Relaxed crystal structures

LuAg3Br6 (R-3m), relaxed in r2SCAN+rVV10:
{"group": "R-3m", "cell": {"a": 7.697, "c": 19.008}, "sites": [["Ag", "9d", 0.5, 0, 0.5], ["Lu", "3a", 0, 0, 0], ["Br", "18h", 0.164, 0.836, 0.5847]]}

LuAg3Br6 (C2/m), relaxed in r2SCAN+rVV10:
{"group": "C2/m", "cell": {"a": 7.017, "b": 12.042, "c": 6.878, "beta": 110.25}, "sites": [["Lu", "2a", 0, 0, 0], ["Ag", "2d", 0, 0.5, 0.5], ["Ag", "4h", 0, 0.1568, 0.5], ["Br", "4i", 0.7432, 0, 0.2222], ["Br", "8j", 0.239, 0.1633, 0.2489]]}

LuAg3Br6 (R-3), relaxed in r2SCAN+rVV10:
{"group": "R-3", "cell": {"a": 7.02, "c": 19.229}, "sites": [["Lu", "3a", 0, 0, 0], ["Ag", "3b", 0, 0, 0.5], ["Ag", "6c", 0, 0, 0.1826], ["Br", "18f", 0.3136, -0.0121, 0.0816]]}

LuAg3Br6 (P21/c), relaxed in r2SCAN+rVV10:
{"group": "P2_1/n", "cell": {"a": 6.889, "b": 7.251, "c": 10.515, "beta": 89.65}, "sites": [["Lu", "2a", 0, 0, 0], ["Ag", "2d", 0, 0, 0.5], ["Ag", "4e", 0.5468, 0.8948, 0.2477], ["Br", "4e", 0.1502, 0.0651, 0.2387], ["Br", "4e", 0.6679, 0.1712, 0.0756], ["Br", "4e", 0.1594, 0.3259, 0.922]]}

LuAg3Br6 (P2/m), relaxed in r2SCAN+rVV10:
{"group": "P2/m", "cell": {"a": 6.965, "b": 48.514, "c": 6.925, "beta": 109.37}, "sites": [["Lu", "2j", 0.5, 0.0409, 0], ["Lu", "2i", 0, 0.0813, 0], ["Lu", "2i", 0, 0.1629, 0], ["Lu", "2j", 0.5, 0.2053, 0], ["Ag", "2l", 0.5, 0.2511, 0.5], ["Ag", "2j", 0.5, 0.2878, 0], ["Ag", "2k", 0, 0.29, 0.5], ["Ag", "2i", 0, 0.3311, 0], ["Ag", "2l", 0.5, 0.3284, 0.5], ["Ag", "2j", 0.5, 0.3735, 0], ["Ag", "2k", 0, 0.3725, 0.5], ["Ag", "2i", 0, 0.4148, 0], ["Ag", "2l", 0.5, 0.4152, 0.5], ["Ag", "2j", 0.5, 0.4576, 0], ["Ag", "2k", 0, 0.4577, 0.5], ["Ag", "1b", 0, 0.5, 0], ["Ag", "1h", 0.5, 0.5, 0.5], ["Br", "2m", 0.7258, 0, 0.2443], ["Br", "4o", 0.256, 0.0426, 0.2403], ["Br", "4o", 0.7558, 0.0796, 0.2399], ["Br", "4o", 0.2248, 0.1222, 0.2458], ["Br", "4o", 0.7518, 0.1649, 0.234], ["Br", "4o", 0.2549, 0.202, 0.2417], ["Br", "4o", 0.7391, 0.2437, 0.2513], ["Br", "4o", 0.2346, 0.2879, 0.2464], ["Br", "4o", 0.7434, 0.3305, 0.2445], ["Br", "4o", 0.2503, 0.3726, 0.2539], ["Br", "4o", 0.7503, 0.4153, 0.2496], ["Br", "4o", 0.2496, 0.4575, 0.25], ["Br", "2n", 0.7498, 0.5, 0.2498]]}

LuAg3Br6 (C2/c), relaxed in r2SCAN+rVV10:
{"group": "C2/c", "cell": {"a": 7.272, "b": 12.394, "c": 13.563, "beta": 112.41}, "sites": [["Lu", "4e", 0, -0.0036, 0.25], ["Ag", "4e", 0, 0.3254, 0.25], ["Ag", "8f", 0.0742, 0.6576, 0.3687], ["Br", "8f", 0.7747, -0.0189, 0.3712], ["Br", "8f", 0.2223, 0.1561, 0.3808], ["Br", "8f", 0.2578, 0.8447, 0.382]]}

Na2AgLuBr6 (P-31c), no spin, relaxed in r2SCAN+rVV10:
{"group": "P-31c", "cell": {"a": 7.116, "c": 13.305}, "sites": [["Na", "4f", "1/3", "2/3", 0.5312], ["Ag", "2a", 0, 0, 0.25], ["Lu", "2c", "1/3", "2/3", 0.25], ["Br", "12i", 0.0347, 0.348, 0.127]]}

LuAg3Br6 (P-31c), relaxed in r2SCAN+rVV10:
{"group": "P-31c", "cell": {"a": 7.044, "c": 12.887}, "sites": [["Ag", "4f", "1/3", "2/3", 0.5301], ["Ag", "2a", 0, 0, 0.25], ["Lu", "2c", "1/3", "2/3", 0.25], ["Br", "12i", 0.0263, 0.3451, 0.1242]]}

LuAg3Br6 (P2/m), relaxed in r2SCAN+rVV10:
{"group": "P2/m", "cell": {"a": 7.126, "b": 12.109, "c": 27.745, "beta": 111.23}, "sites": [["Lu", "4o", 1.005, 0.1667, 0.1213], ["Lu", "4o", 0.5049, 0.3311, 0.1213], ["Ag", "2m", 0.0592, 0, 0.3016], ["Ag", "4o", 0.0635, 0.3779, 0.2966], ["Ag", "2n", -0.0474, 0.5, 0.3706], ["Ag", "4o", -0.0222, 0.1566, 0.371], ["Ag", "2m", 0.4887, 0, 0.3704], ["Ag", "4o", 0.4894, 0.3351, 0.3739], ["Ag", "1c", 0, 0, 0.5], ["Ag", "2k", 0, 0.3305, 0.5], ["Ag", "1h", 0.5, 0.5, 0.5], ["Ag", "2l", 0.5, 0.172, 0.5], ["Br", "2m", 0.7783, 0, 0.0604], ["Br", "4o", 0.7424, 0.3229, 0.0622], ["Br", "2n", 0.2849, 0.5, 0.0605], ["Br", "4o", 0.2439, 0.1749, 0.0622], ["Br", "2m", 0.2261, 0, 0.1824], ["Br", "4o", 0.2675, 0.3224, 0.1797], ["Br", "2n", 0.729, 0.5, 0.1831], ["Br", "4o", 0.7722, 0.1787, 0.1821], ["Br", "2m", 0.7005, 0, 0.3038], ["Br", "4o", 0.745, 0.3184, 0.3104], ["Br", "2n", 0.3476, 0.5, 0.2911], ["Br", "4o", 0.2687, 0.1783, 0.3024], ["Br", "2m", 0.2453, 0, 0.4343], ["Br", "4o", 0.2388, 0.3364, 0.4337], ["Br", "2n", 0.7425, 0.5, 0.4386], ["Br", "4o", 0.7408, 0.1657, 0.4392]]}

LuAg3Br6 (P321), relaxed in r2SCAN+rVV10:
{"group": "P321", "cell": {"a": 12.09, "c": 6.409}, "sites": [["Lu", "1a", 0, 0, 0], ["Lu", "2d", "1/3", "2/3", 0.5076], ["Ag", "3e", 0.3273, 0, 0], ["Ag", "3e", 0.6613, 0, 0], ["Ag", "3f", 0.33, 0, 0.5], ["Br", "6g", 0.1005, 0.8864, 0.7523], ["Br", "6g", 0.2221, 0.7713, 0.2655], ["Br", "6g", 0.4431, 0.5618, 0.755]]}

LuAg3Br6 (P2/c), relaxed in r2SCAN+rVV10:
{"group": "P2/c", "cell": {"a": 6.985, "b": 24.035, "c": 7.001, "beta": 110.12}, "sites": [["Ag", "2e", 0, 0.0451, 0.25], ["Ag", "2e", 0, 0.2164, 0.25], ["Ag", "2e", 0, 0.8727, 0.25], ["Ag", "2f", 0.5, 0.1238, 0.25], ["Ag", "2f", 0.5, 0.7824, 0.25], ["Ag", "2f", 0.5, 0.9564, 0.25], ["Lu", "2e", 0, 0.5404, 0.25], ["Lu", "2e", 0, 0.7041, 0.25], ["Br", "4g", 0.2362, 0.2967, 0.5105], ["Br", "4g", 0.2403, 0.4633, 0.5112], ["Br", "4g", 0.2414, 0.3769, 0.9836], ["Br", "4g", 0.2469, 0.0417, 0.9945], ["Br", "4g", 0.2482, 0.2131, 0.9973], ["Br", "4g", 0.2551, 0.1287, 0.4956]]}

Na3LuBr6 (C2/m), no spin, relaxed in r2SCAN+rVV10:
{"group": "C2/m", "cell": {"a": 7.162, "b": 12.336, "c": 6.979, "beta": 110.09}, "sites": [["Lu", "2a", 0, 0, 0], ["Na", "2d", 0, 0.5, 0.5], ["Na", "4h", 0, 0.1714, 0.5], ["Br", "4i", 0.7641, 0, 0.2361], ["Br", "8j", 0.2375, 0.1586, 0.2408]]}

Na3LuBr6 (C2/m), no spin, relaxed in r2SCAN+rVV10:
{"group": "C2/m", "cell": {"a": 7.08, "b": 12.515, "c": 7.013, "beta": 108.38}, "sites": [["Na", "2a", 0, 0, 0], ["Na", "4h", 0, 0.1688, 0.5], ["Lu", "2d", 0, 0.5, 0.5], ["Br", "4i", 0.2564, 0, 0.7362], ["Br", "8j", 0.2314, 0.3445, 0.7403]]}

LuAg3Br6 (P2/c), no spin, relaxed in r2SCAN+rVV10:
{"group": "P2/c", "cell": {"a": 6.961, "b": 48.244, "c": 6.993, "beta": 110.05}, "sites": [["Lu", "2e", 0, 0.5202, 0.25], ["Lu", "2e", 0, 0.6026, 0.25], ["Lu", "2e", 0, 0.3571, 0.25], ["Lu", "2e", 0, 0.2756, 0.25], ["Ag", "2e", 0, 0.7644, 0.25], ["Ag", "2f", 0.5, 0.2361, 0.25], ["Ag", "2e", 0, 0.1915, 0.25], ["Ag", "2f", 0.5, 0.8103, 0.25], ["Ag", "2e", 0, 0.8505, 0.25], ["Ag", "2f", 0.5, 0.1495, 0.25], ["Ag", "2e", 0, 0.1056, 0.25], ["Ag", "2f", 0.5, 0.8936, 0.25], ["Ag", "2e", 0, 0.9359, 0.25], ["Ag", "2f", 0.5, 0.0641, 0.25], ["Ag", "2e", 0, 0.021, 0.25], ["Ag", "2f", 0.5, 0.979, 0.25], ["Br", "4g", 0.2395, 0.4814, 0.509], ["Br", "4g", 0.2445, 0.4386, 0.9771], ["Br", "4g", 0.2398, 0.3958, 0.5093], ["Br", "4g", 0.2405, 0.3588, 0.0105], ["Br", "4g", 0.2422, 0.3159, 0.4838], ["Br", "4g", 0.2369, 0.2757, 0.0102], ["Br", "4g", 0.2483, 0.2343, 0.4975], ["Br", "4g", 0.2549, 0.1918, 0.9954], ["Br", "4g", 0.2455, 0.1487, 0.4955], ["Br", "4g", 0.2514, 0.1066, 0.9985], ["Br", "4g", 0.25, 0.0636, 0.5], ["Br", "4g", 0.2501, 0.0215, -0.0002]]}
